Relaxed structures from a DFT study of a free-standing (-111) film of 5 cation layers cut from monoclinic (P21/c) HfO2; in-plane lattice relaxed, with areas as cut, bare

They can include metastable forms, forms that only their symmetry keeps from distorting, and reference structures, such as a clean host or a free molecule. Many lattices were held, and may come from another functional. Learned potentials proposed many of the starting structures, and made any amorphous part.

A film (20 Hf and 40 O atoms), relaxed in r2SCAN+rVV10 with the lattice free:
60
Lattice="6.5996 0.0123 0 3.1883 6.4887 0 0 0 29.1" pbc="T T F"
O 8.364 4.33 6.983
O 5.462 3.471 7.407
O 0.307 0.123 7.527
O 3.337 2.281 7.846
Hf 3.516 4.396 7.87
Hf 5.308 1.53 8.146
O 7.165 6.43 8.211
Hf 2.06 0.812 8.441
Hf 7.041 4.381 8.436
O 7.22 2.26 8.932
O 5.081 5.32 9.153
O 2.359 4.436 9.497
O 5.038 1.861 10.112
O 2.331 1.105 10.494
O 6.785 4.168 10.739
Hf 6.979 2.021 11.043
O 3.364 6.455 11.131
Hf 5.294 5.551 11.282
Hf 8.698 4.909 11.479
O 4.029 4.012 11.668
Hf 3.802 1.993 11.759
O 7.217 6.325 12.04
O 1.868 2.878 12.279
O 5.717 2.077 12.638
O 5.061 6.036 13.294
O 8.925 5.202 13.667
O 3.57 1.777 13.902
Hf 6.974 6.096 14.202
O 6.768 4.067 14.281
Hf 2.093 3.194 14.462
Hf 5.504 2.513 14.638
O 0.829 1.64 14.819
Hf 3.81 6.1 14.898
O 4.027 3.93 15.198
O 5.272 0.517 15.433
O 5.723 6.16 15.806
O 1.88 3.63 16.461
O 5.729 2.829 16.821
O 3.568 5.871 17.06
Hf 3.795 3.714 17.34
O 3.567 1.695 17.432
Hf 5.498 0.81 17.621
Hf 2.302 0.156 17.817
O 7.42 5.74 17.969
Hf 7.218 3.698 18.057
O 0.812 1.539 18.361
O 5.266 4.602 18.606
O 2.558 3.847 18.988
O 5.238 1.27 19.603
O 2.515 0.387 19.946
O 6.976 3.459 20.168
Hf 7.155 1.338 20.664
Hf 5.537 4.894 20.659
O 3.62 5.765 20.889
Hf 2.289 4.177 20.954
Hf 4.08 1.31 21.23
O 4.259 3.425 21.253
O 7.29 5.584 21.573
O 2.135 2.236 21.692
O 5.832 1.388 22.117
